Relaxed structures from a DFT study of gaseous Zn(EtCp); name: (ethylcyclopentadienyl)zinc

They can include metastable forms and fragments. An ion may have rearranged or come apart. Learned potentials proposed many of the starting structures.

The neutral form of Zn(EtCp) (7 C, 9 H and 1 Zn atoms, doublet), relaxed in ωB97X-D3(BJ):
17
pbc="F F F"
Zn -1.829 0.991 -0.065
C -0.068 0.306 1.239
C 0.035 -0.368 -0.017
C 1.184 -0.295 -0.991
C 1.719 1.118 -1.228
C -1.121 -1.195 -0.146
C -1.925 -1.041 1.023
C -1.272 -0.113 1.879
H 0.664 1.001 1.653
H 0.863 -0.737 -1.948
H 2.003 -0.937 -0.62
H 2.079 1.575 -0.293
H 0.933 1.774 -1.638
H 2.561 1.11 -1.939
H -1.334 -1.852 -0.991
H -2.868 -1.55 1.225
H -1.624 0.215 2.858

The cation of Zn(EtCp) (7 C, 9 H and 1 Zn atoms, charge +1, singlet), relaxed in ωB97X-D3(BJ):
17
pbc="F F F"
Zn -1.676 0.907 0.033
C -0.053 0.291 1.266
C 0.051 -0.366 -0.018
C 1.216 -0.297 -0.966
C 1.678 1.129 -1.27
C -1.148 -1.152 -0.186
C -1.966 -1.002 0.992
C -1.289 -0.114 1.888
H 0.708 0.927 1.72
H 0.947 -0.821 -1.896
H 2.046 -0.871 -0.52
H 1.993 1.661 -0.36
H 0.868 1.711 -1.748
H 2.531 1.127 -1.963
H -1.362 -1.802 -1.036
H -2.915 -1.506 1.181
H -1.63 0.179 2.882

The anion of Zn(EtCp) (7 C, 9 H and 1 Zn atoms, charge -1, singlet), relaxed in ωB97X-D3(BJ):
17
pbc="F F F"
Zn -1.631 0.952 -1.611
C -1.379 -0.285 0.86
C -0.047 -0.178 0.378
C 1.039 0.685 0.973
C 1.906 1.408 -0.063
C 0.074 -1.06 -0.731
C -1.178 -1.705 -0.928
C -2.077 -1.226 0.056
H -1.792 0.279 1.702
H 1.699 0.079 1.626
H 0.568 1.433 1.636
H 1.283 2.047 -0.708
H 2.42 0.686 -0.72
H 2.679 2.034 0.418
H 0.972 -1.213 -1.337
H -1.41 -2.427 -1.716
H -3.127 -1.51 0.163
